Relaxed crystal structures

Rb2SnTe3 (C2/m), relaxed in r2SCAN+rVV10:
{"group": "C2/m", "cell": {"a": 15.034, "b": 7.722, "c": 10.719, "beta": 123.02}, "sites": [["Rb", "4i", 0.1787, 0, 0.8222], ["Rb", "4i", 0.4041, 0, 0.6178], ["Sn", "4i", 0.127, 0, 0.194], ["Te", "4i", 0.3171, 0, 0.2246], ["Te", "4i", 0.1136, 0, 0.4349], ["Te", "4g", 0, 0.2685, 0]]}

Cs2SnTe3 (Cmce), relaxed in r2SCAN+rVV10:
{"group": "Cmce", "cell": {"a": 24.324, "b": 9.153, "c": 9.183}, "sites": [["Cs", "8d", 0.0748, 0, 0], ["Cs", "8d", 0.2323, 0, 0], ["Sn", "8d", 0.4189, 0, 0], ["Te", "8f", 0, 0.1585, 0.3413], ["Te", "16g", 0.1435, 0.1764, 0.6765]]}

Rb2SnTe3 (P-1), relaxed in r2SCAN+rVV10:
{"group": "P-1", "cell": {"a": 7.478, "b": 8.099, "c": 9.596, "alpha": 74.24, "beta": 74.85, "gamma": 67.88}, "sites": [["Rb", "2i", 0.1192, 0.2042, 0.1013], ["Rb", "2i", 0.3691, 0.5195, 0.3195], ["Sn", "2i", 0.351, 0.0615, 0.6883], ["Te", "2i", 0.1448, 0.4103, 0.7092], ["Te", "2i", 0.2675, 0.9497, 0.4616], ["Te", "2i", 0.3638, 0.7973, 0.9325]]}

Cs2SnTe4 (P-1), relaxed in r2SCAN+rVV10:
{"group": "P-1", "cell": {"a": 8.258, "b": 8.04, "c": 11.6, "alpha": 73.35, "beta": 66.07, "gamma": 62.84}, "sites": [["Cs", "2i", 0.3475, 0.7713, 0.4343], ["Cs", "2i", 0.2114, 0.3974, 0.1641], ["Sn", "2i", 0.8452, 1.0068, 0.234], ["Te", "2i", 0.6857, 0.3859, 0.2097], ["Te", "2i", 0.8566, 0.7461, 0.4436], ["Te", "2i", 0.2446, 0.8882, 0.1161], ["Te", "2i", 0.736, 0.857, 0.1001]]}

Rb2SnTe4 (P-1), relaxed in r2SCAN+rVV10:
{"group": "P-1", "cell": {"a": 7.844, "b": 7.644, "c": 11.129, "alpha": 77.03, "beta": 71.79, "gamma": 68.95}, "sites": [["Rb", "2i", 0.3446, 0.7614, 0.4456], ["Rb", "2i", 0.1547, 0.4404, 0.1864], ["Sn", "2i", 0.82, 0.013, 0.2326], ["Te", "2i", 0.6419, 0.3894, 0.2118], ["Te", "2i", 0.8377, 0.7582, 0.4475], ["Te", "2i", 0.2117, 0.9269, 0.1441], ["Te", "2i", 0.7392, 0.8254, 0.0764]]}

Cs2SnTe4 (C2/m), relaxed in r2SCAN+rVV10:
{"group": "C2/m", "cell": {"a": 14.356, "b": 8.27, "c": 12.145, "beta": 119.11}, "sites": [["Cs", "4i", 0.6048, 0, 0.4275], ["Cs", "4i", 0.7782, 0, 0.1616], ["Sn", "4i", 0.1194, 0, 0.2319], ["Te", "4i", 0.2979, 0, 0.2116], ["Te", "4i", 0.0932, 0, 0.439], ["Te", "8j", 0.9894, 0.2659, 0.1063]]}

Cs4Sn2Te7 (C2), relaxed in r2SCAN+rVV10:
{"group": "C2", "cell": {"a": 14.337, "b": 7.843, "c": 12.124, "beta": 118.01}, "sites": [["Cs", "4c", 0.6159, 0.92, 0.438], ["Cs", "4c", 0.2843, 0.4347, 0.1437], ["Sn", "4c", 0.1104, 0.9348, 0.2002], ["Te", "4c", 0.3055, -0.0538, 0.2184], ["Te", "4c", 0.0807, 0.9064, 0.4053], ["Te", "4c", 0.9957, 0.24, 0.1099], ["Te", "2a", 0, 0.7049, 0]]}

Cs2SnTe4 (C2/c), relaxed in r2SCAN+rVV10:
{"group": "C2/c", "cell": {"a": 15.294, "b": 8.093, "c": 21.729, "beta": 105.39}, "sites": [["Cs", "8f", 0.9025, 0.2789, 0.0433], ["Cs", "8f", 0.2323, 0.2302, 0.1553], ["Sn", "8f", 0.0343, 0.7544, 0.1343], ["Te", "8f", 0.0712, 0.4952, 0.223], ["Te", "8f", 0.9502, 1.0012, 0.188], ["Te", "8f", 0.8907, 0.7532, 0.029], ["Te", "8f", 0.213, 0.7527, 0.1374]]}

CsSnTe2 (P-1), relaxed in r2SCAN+rVV10:
{"group": "P-1", "cell": {"a": 7.708, "b": 9.451, "c": 12.552, "alpha": 80.42, "beta": 79.16, "gamma": 50.7}, "sites": [["Cs", "2i", 0.4518, 0.7503, 0.4358], ["Cs", "2i", 0.1268, 0.4202, 0.2411], ["Sn", "2i", 0.8546, -0.0422, 0.264], ["Sn", "2i", 0.9248, 0.8352, 0.9616], ["Te", "2i", 0.6948, 0.3109, 0.2553], ["Te", "2i", 0.9481, 0.7567, 0.4561], ["Te", "2i", 0.2412, 0.7884, 0.1031], ["Te", "2i", 0.5853, 0.9285, 0.1652]]}

Cs2PbSnTe4 (P-1), relaxed in r2SCAN+rVV10:
{"group": "P-1", "cell": {"a": 7.722, "b": 9.55, "c": 12.773, "alpha": 81.11, "beta": 79.21, "gamma": 49.92}, "sites": [["Cs", "2i", 0.4457, 0.7555, 0.4394], ["Cs", "2i", 0.1391, 0.405, 0.2498], ["Sn", "2i", 0.8687, 0.9391, 0.2609], ["Pb", "2i", 0.9099, 0.8537, 0.9537], ["Te", "2i", 0.7127, 0.2902, 0.2587], ["Te", "2i", 0.9551, 0.7497, 0.4523], ["Te", "2i", 0.2558, 0.761, 0.1027], ["Te", "2i", 0.5924, 0.909, 0.1708]]}

CsSnTe2 (C2/m), relaxed in r2SCAN+rVV10:
{"group": "C2/m", "cell": {"a": 9.307, "b": 11.296, "c": 13.479, "beta": 104.91}, "sites": [["Cs", "4g", 0, 0.2168, 0], ["Cs", "4i", 0.411, 0, 0.2326], ["Sn", "4h", 0, 0.2002, 0.5], ["Sn", "4i", 0.0625, 0, 0.7424], ["Te", "4i", 0.2095, 0, 0.5816], ["Te", "4i", 0.2741, 0, 0.9257], ["Te", "8j", 0.1132, 0.1994, 0.295]]}

Cs2SnTe4 (Pnma), relaxed in PBEsol:
{"group": "Pnma", "cell": {"a": 12.441, "b": 11.795, "c": 7.621}, "sites": [["Cs", "8d", 0.1435, 0.0572, 0.1048], ["Sn", "4c", 0.4368, 0.25, -0.0001], ["Te", "4c", 0.2725, 0.25, 0.7452], ["Te", "4c", 0.372, 0.25, 0.3488], ["Te", "8d", 0.0754, 0.069, 0.5937]]}

Rb4Sn2Te7 (C2/c), relaxed in r2SCAN+rVV10:
{"group": "C2/c", "cell": {"a": 16.271, "b": 7.619, "c": 18.345, "beta": 105.32}, "sites": [["Rb", "8f", 0.0909, 0.2299, 0.4383], ["Rb", "8f", 0.2372, 0.2182, 0.8507], ["Sn", "8f", 0.047, 0.2713, 0.6488], ["Te", "4e", 0, 0.9631, 0.25], ["Te", "8f", 0.0784, 0.4191, 0.2352], ["Te", "8f", 0.0891, 0.2753, 0.973], ["Te", "8f", 0.2084, 0.2065, 0.641]]}

Rb4Sn2Te7 (C2), relaxed in r2SCAN+rVV10:
{"group": "C2", "cell": {"a": 16.257, "b": 7.631, "c": 10.567, "beta": 123.08}, "sites": [["Rb", "4c", 0.0956, 0.2299, 0.3759], ["Rb", "4c", 0.8621, 0.7675, 0.2003], ["Sn", "4c", 0.1482, 0.7312, 0.2041], ["Te", "2a", 0, 0.9652, 0], ["Te", "4c", 0.0945, 0.4209, 0.0344], ["Te", "4c", 0.1343, 0.7174, 0.4469], ["Te", "4c", 0.3189, 0.7792, 0.2196]]}

Rb4Sn2Te7 (C2), relaxed in r2SCAN+rVV10:
{"group": "C2", "cell": {"a": 14.202, "b": 7.648, "c": 11.886, "beta": 120.03}, "sites": [["Rb", "4c", 0.1148, 0, 0.44], ["Rb", "4c", 0.2102, 0.48, 0.8525], ["Sn", "4c", 0.1139, 0.4849, 0.2062], ["Te", "2a", 0, 0.7231, 0], ["Te", "4c", 0.0066, 0.1754, 0.8892], ["Te", "4c", 0.0884, 0.5164, 0.4174], ["Te", "4c", 0.19, 0.9661, 0.7796]]}
